Relaxed structures: Cmcm TiSi2(010) on Fm-3m CaS(100)

5 cells of TiSi2(010) on 4 of CaS(100), with [10-2] along [011]; the film is strained by +2.1% and +0.9% in the plane and −0.6% along its normal. The learned potential PET-MAD placed the film on the substrate, for up to three pairs of terminations. DFT then relaxed up to 6 Å on each side of the interface, with the rest of the substrate held and the rest of the film rigid, and the same atoms of each slab alone.

The strained slab of Cmcm TiSi2(010) alone (40 Si and 20 Ti atoms), relaxed in r2SCAN+rVV10:
60
Lattice="8.0386 0 0 0 8.0386 0 0 0 25.6" pbc="T T F"
Ti 5.627 0.811 7.187
Ti 0.804 2.418 7.187
Ti 4.019 4.026 7.187
Ti 7.235 5.634 7.187
Ti 2.411 7.242 7.187
Si 0 0.007 7.308
Si 3.215 1.615 7.308
Si 6.431 3.223 7.308
Si 1.608 4.83 7.308
Si 4.823 6.438 7.308
Si 1.608 0.81 9.062
Si 4.824 2.418 9.062
Si 0.001 4.026 9.062
Si 3.216 5.634 9.062
Si 6.431 7.241 9.062
Ti 4.02 0.007 9.731
Ti 7.236 1.615 9.731
Ti 2.413 3.223 9.731
Ti 5.628 4.83 9.731
Ti 0.805 6.438 9.731
Si 0 0.007 11.697
Si 5.627 0.811 11.688
Si 3.216 1.615 11.697
Si 0.804 2.419 11.688
Si 6.431 3.222 11.697
Si 4.019 4.027 11.688
Si 1.608 4.83 11.697
Si 7.235 5.634 11.688
Si 4.824 6.438 11.697
Si 2.412 7.242 11.688
Ti 1.607 0.811 13.669
Ti 4.822 2.419 13.669
Ti -0.001 4.027 13.669
Ti 3.215 5.634 13.669
Ti 6.43 7.242 13.669
Si 4.019 0.007 14.266
Si 7.234 1.615 14.266
Si 2.411 3.222 14.266
Si 5.627 4.83 14.266
Si 0.803 6.438 14.266
Si 5.625 0.808 15.885
Si 0.802 2.416 15.885
Si 4.018 4.023 15.885
Si 7.233 5.631 15.885
Si 2.41 7.239 15.885
Ti 8.038 0.003 16.352
Ti 3.214 1.611 16.352
Ti 6.43 3.219 16.352
Ti 1.607 4.826 16.352
Ti 4.822 6.434 16.352
Si 4.012 0.008 18.372
Si 1.605 0.808 18.356
Si 7.228 1.616 18.372
Si 4.821 2.416 18.356
Si 2.404 3.223 18.372
Si 8.036 4.023 18.356
Si 5.62 4.831 18.372
Si 3.213 5.631 18.356
Si 0.797 6.439 18.372
Si 6.428 7.239 18.356

The interface (28 Ca, 28 S, 40 Si and 20 Ti atoms), relaxed in r2SCAN+rVV10:
116
Lattice="8.0386 0 0 0 8.0386 0 0 0 44.8" pbc="T T F"
S 2.013 2.008 6.71
S 6.032 2.008 6.71
S 2.013 6.027 6.71
S 6.032 6.027 6.71
Ca 0.003 4.017 6.792
Ca 4.023 4.017 6.792
Ca 0.003 8.036 6.792
Ca 4.023 8.036 6.792
S 0 -0.001 9.585
S 4.02 -0.001 9.585
Ca 2.012 2.009 9.55
Ca 6.031 2.009 9.55
S 0 4.019 9.585
S 4.02 4.019 9.585
Ca 2.012 6.028 9.55
Ca 6.031 6.028 9.55
Ca 0 0 12.408
Ca 4.019 0 12.408
S 2.01 2.01 12.408
S 6.029 2.01 12.408
Ca 0 4.019 12.408
Ca 4.019 4.019 12.408
S 2.01 6.029 12.408
S 6.029 6.029 12.408
S 0 0 15.25
S 4.019 0 15.25
Ca 2.01 2.01 15.25
Ca 6.029 2.01 15.25
S 0 4.019 15.25
S 4.019 4.019 15.25
Ca 2.01 6.029 15.25
Ca 6.029 6.029 15.25
Ca 0 0 18.092
Ca 4.019 0 18.092
S 2.01 2.01 18.092
S 6.029 2.01 18.092
Ca 0 4.019 18.092
Ca 4.019 4.019 18.092
S 2.01 6.029 18.092
S 6.029 6.029 18.092
S 0.029 0.009 20.919
S 4.01 0.032 20.928
Ca 2.009 2.039 20.91
Ca 6.051 1.997 20.907
S 4.048 4.003 20.929
S 8.031 4.027 20.922
Ca 2.03 6.024 20.917
Ca 6.028 6.048 20.916
S 2.062 5.997 23.71
S 6.014 6.092 23.706
Ca 0.037 7.956 23.743
S 6.094 1.95 23.765
S 1.983 2.097 23.775
Ca 4.043 4.067 23.765
Ca 8.032 4.125 23.755
Ca 4.029 8.018 23.768
Si 6.495 1.366 26.068
Si 1.68 2.77 26.077
Si 0.076 6.081 26.645
Si 4.919 4.449 26.695
Si 3.28 7.719 26.713
Ti 2.492 5.281 26.926
Ti 5.701 6.887 26.928
Ti 0.876 0.455 27.032
Ti 4.095 2.065 27.009
Ti 7.323 3.673 27.039
Si 4.912 0.465 28.936
Si 0.08 2.064 28.943
Si 3.286 3.668 28.933
Si 0.898 4.474 28.932
Si 4.1 6.084 28.932
Si 7.299 7.696 28.93
Si 2.485 1.264 28.955
Si 5.712 2.867 28.955
Si 6.515 5.281 28.955
Si 1.681 6.888 28.953
Ti 4.896 4.476 30.932
Ti 0.08 6.085 30.936
Ti 3.3 7.692 30.931
Ti 6.511 1.261 30.956
Ti 1.686 2.87 30.956
Si 0.882 0.458 31.498
Si 4.098 2.066 31.498
Si 7.313 3.673 31.498
Si 2.49 5.281 31.498
Si 5.705 6.889 31.498
Si 2.491 1.259 33.069
Si 5.707 2.866 33.069
Si 0.883 4.474 33.069
Si 4.099 6.082 33.069
Si 7.314 7.69 33.069
Ti 4.904 0.454 33.627
Ti 0.081 2.062 33.627
Ti 3.296 3.669 33.627
Ti 6.512 5.277 33.627
Ti 1.689 6.885 33.627
Si 0.887 0.459 35.639
Si 6.513 1.263 35.624
Si 4.102 2.067 35.639
Si 1.69 2.871 35.624
Si 7.318 3.675 35.639
Si 4.905 4.479 35.624
Si 2.495 5.282 35.639
Si 0.082 6.087 35.624
Si 5.71 6.89 35.639
Si 3.297 7.694 35.624
Ti 2.492 1.259 37.592
Ti 5.707 2.867 37.592
Ti 0.884 4.475 37.592
Ti 4.1 6.082 37.592
Ti 7.315 7.69 37.592
Si 4.903 0.453 38.135
Si 0.08 2.061 38.135
Si 3.296 3.668 38.135
Si 6.511 5.276 38.135
Si 1.688 6.884 38.135

The strained slab of Cmcm TiSi2(010) alone (40 Si and 20 Ti atoms), relaxed in r2SCAN+rVV10:
60
Lattice="8.0386 0 0 0 8.0386 0 0 0 25.6" pbc="T T F"
Si 6.522 1.268 7.055
Si 1.698 2.875 7.055
Si 4.914 4.483 7.055
Si 0.091 6.091 7.055
Si 3.306 7.699 7.055
Ti 0.894 0.464 7.503
Ti 4.11 2.072 7.503
Ti 7.325 3.679 7.503
Ti 2.502 5.287 7.503
Ti 5.718 6.895 7.503
Si 4.914 0.464 9.465
Si 2.502 1.268 9.46
Si 0.091 2.072 9.465
Si 5.718 2.876 9.46
Si 3.306 3.679 9.465
Si 0.894 4.484 9.46
Si 6.521 5.287 9.465
Si 4.11 6.091 9.46
Si 1.698 6.895 9.465
Si 7.325 7.699 9.46
Ti 6.521 1.268 11.449
Ti 1.698 2.876 11.449
Ti 4.914 4.483 11.449
Ti 0.09 6.091 11.449
Ti 3.306 7.699 11.449
Si 0.894 0.465 12.02
Si 4.109 2.072 12.02
Si 7.325 3.68 12.02
Si 2.502 5.288 12.02
Si 5.717 6.895 12.02
Si 2.503 1.266 13.591
Si 5.718 2.873 13.591
Si 0.895 4.481 13.591
Si 4.111 6.089 13.591
Si 7.326 7.696 13.591
Ti 4.916 0.461 14.149
Ti 0.093 2.068 14.149
Ti 3.308 3.676 14.149
Ti 6.523 5.284 14.149
Ti 1.7 6.891 14.149
Si 6.524 1.27 16.146
Si 1.701 2.878 16.146
Si 4.917 4.486 16.146
Si 0.094 6.093 16.146
Si 3.309 7.701 16.146
Si 0.899 0.466 16.16
Si 4.114 2.074 16.16
Si 7.329 3.681 16.16
Si 2.506 5.289 16.16
Si 5.722 6.897 16.16
Ti 2.504 1.266 18.114
Ti 5.719 2.874 18.114
Ti 0.896 4.481 18.114
Ti 4.111 6.089 18.114
Ti 7.327 7.697 18.114
Si 4.915 0.46 18.657
Si 0.092 2.067 18.657
Si 3.307 3.675 18.657
Si 6.523 5.283 18.657
Si 1.7 6.891 18.657

The interface (28 Ca, 28 S, 40 Si and 20 Ti atoms), relaxed in r2SCAN+rVV10:
116
Lattice="8.0386 0 0 0 8.0386 0 0 0 44.8" pbc="T T F"
S 2.013 2.008 6.778
S 6.032 2.008 6.778
S 2.013 6.027 6.778
S 6.032 6.027 6.778
Ca 0.003 4.017 6.859
Ca 4.023 4.017 6.859
Ca 0.003 8.036 6.859
Ca 4.023 8.036 6.859
Ca 2.012 2.009 9.618
Ca 6.031 2.009 9.618
Ca 2.012 6.028 9.618
Ca 6.031 6.028 9.618
S 0 -0.001 9.653
S 4.02 -0.001 9.653
S 0 4.019 9.653
S 4.02 4.019 9.653
Ca 0 0 12.476
Ca 4.019 0 12.476
S 2.01 2.01 12.476
S 6.029 2.01 12.476
Ca 0 4.019 12.476
Ca 4.019 4.019 12.476
S 2.01 6.029 12.476
S 6.029 6.029 12.476
S 0 0 15.318
S 4.019 0 15.318
Ca 2.01 2.01 15.318
Ca 6.029 2.01 15.318
S 0 4.019 15.318
S 4.019 4.019 15.318
Ca 2.01 6.029 15.318
Ca 6.029 6.029 15.318
Ca 0 0 18.16
Ca 4.019 0 18.16
S 2.01 2.01 18.16
S 6.029 2.01 18.16
Ca 0 4.019 18.16
Ca 4.019 4.019 18.16
S 2.01 6.029 18.16
S 6.029 6.029 18.16
Ca 6.029 6.028 20.926
Ca 2.009 2.007 20.982
Ca 6.029 2.006 20.98
S 4.04 4.042 21.005
S 8.019 4.043 21.007
Ca 2.01 6.025 21.005
S 4.037 8.01 21.006
S 8.021 8.01 21.006
S 2.009 2.003 23.741
S 6.028 1.999 23.674
S 2.015 6.017 23.749
Ca 0.039 0.05 23.876
Ca 3.965 0.053 23.877
Ca 3.983 3.949 23.872
Ca 0.054 3.954 23.878
S 6.028 6.024 24.333
Si 6.007 6.125 26.601
Si 4.395 1.279 26.896
Si 7.602 2.886 26.855
Si 2.806 4.429 26.909
Si 0.378 5.294 26.942
Si 3.611 6.915 26.936
Si 1.171 7.748 26.88
Si 6.82 0.511 26.97
Si 1.991 2.086 26.964
Si 5.157 3.627 26.971
Ti 6.801 4.49 28.893
Ti 1.986 6.107 28.877
Ti 5.192 7.728 28.933
Ti 0.373 1.286 28.956
Ti 3.588 2.884 28.988
Si 2.783 0.485 29.42
Si 5.999 2.088 29.435
Si 1.177 3.693 29.406
Si 4.395 5.305 29.431
Si 7.605 6.906 29.421
Si 4.387 1.288 31.041
Si 7.613 2.888 31.03
Si 2.774 4.503 31.027
Si 6.002 6.104 31.045
Si 1.18 7.71 31.026
Ti 6.803 0.479 31.604
Ti 1.98 2.087 31.604
Ti 5.195 3.694 31.604
Ti 0.372 5.302 31.604
Ti 3.588 6.91 31.604
Si 2.78 0.48 33.585
Si 0.371 1.285 33.579
Si 5.996 2.087 33.585
Si 3.586 2.892 33.579
Si 1.173 3.695 33.585
Si 6.801 4.5 33.579
Si 4.388 5.303 33.585
Si 1.978 6.108 33.579
Si 7.604 6.911 33.585
Si 5.194 7.716 33.579
Ti 4.39 1.282 35.538
Ti 7.605 2.89 35.538
Ti 2.782 4.498 35.538
Ti 5.998 6.105 35.538
Ti 1.175 7.713 35.538
Si 6.802 0.48 36.171
Si 1.979 2.087 36.171
Si 5.195 3.695 36.171
Si 0.371 5.303 36.171
Si 3.587 6.911 36.171
Si 0.373 1.283 37.89
Si 3.589 2.891 37.89
Si 6.804 4.498 37.89
Si 1.981 6.106 37.89
Si 5.197 7.714 37.89
Ti 2.785 0.479 38.057
Ti 6 2.087 38.057
Ti 1.177 3.695 38.057
Ti 4.393 5.302 38.057
Ti 7.608 6.91 38.057

The strained slab of Cmcm TiSi2(010) alone (40 Si and 20 Ti atoms), relaxed in r2SCAN+rVV10:
60
Lattice="8.0386 0 0 0 8.0386 0 0 0 25.6" pbc="T T F"
Si 6.804 0.472 7.216
Si 4.392 1.276 7.188
Si 1.98 2.08 7.218
Si 7.607 2.884 7.188
Si 5.195 3.688 7.216
Si 2.785 4.492 7.187
Si 0.373 5.296 7.216
Si 6 6.099 7.189
Si 3.588 6.903 7.216
Si 1.177 7.707 7.187
Ti 0.372 1.276 9.261
Ti 3.588 2.884 9.261
Ti 6.804 4.492 9.261
Ti 1.98 6.099 9.261
Ti 5.196 7.707 9.261
Si 2.784 0.472 9.712
Si 6 2.08 9.713
Si 1.177 3.688 9.712
Si 4.392 5.296 9.712
Si 7.608 6.903 9.712
Si 4.392 1.276 11.339
Si 7.608 2.884 11.339
Si 2.785 4.492 11.339
Si 6 6.099 11.339
Si 1.177 7.707 11.339
Ti 6.804 0.472 11.924
Ti 1.981 2.08 11.924
Ti 5.196 3.688 11.924
Ti 0.373 5.296 11.924
Ti 3.588 6.903 11.924
Si 2.781 0.473 13.905
Si 0.372 1.278 13.899
Si 5.997 2.081 13.905
Si 3.587 2.886 13.899
Si 1.174 3.689 13.905
Si 6.802 4.494 13.899
Si 4.389 5.297 13.905
Si 1.979 6.102 13.899
Si 7.604 6.904 13.905
Si 5.195 7.709 13.899
Ti 4.391 1.276 15.858
Ti 7.606 2.884 15.858
Ti 2.783 4.491 15.858
Ti 5.999 6.099 15.858
Ti 1.175 7.707 15.858
Si 6.803 0.473 16.491
Si 1.98 2.081 16.491
Si 5.196 3.689 16.491
Si 0.372 5.297 16.491
Si 3.588 6.904 16.491
Si 0.374 1.277 18.21
Si 3.59 2.885 18.21
Si 6.805 4.492 18.21
Si 1.982 6.1 18.21
Si 5.197 7.708 18.21
Ti 2.786 0.473 18.377
Ti 6.001 2.081 18.377
Ti 1.178 3.688 18.377
Ti 4.393 5.296 18.377
Ti 7.609 6.904 18.377
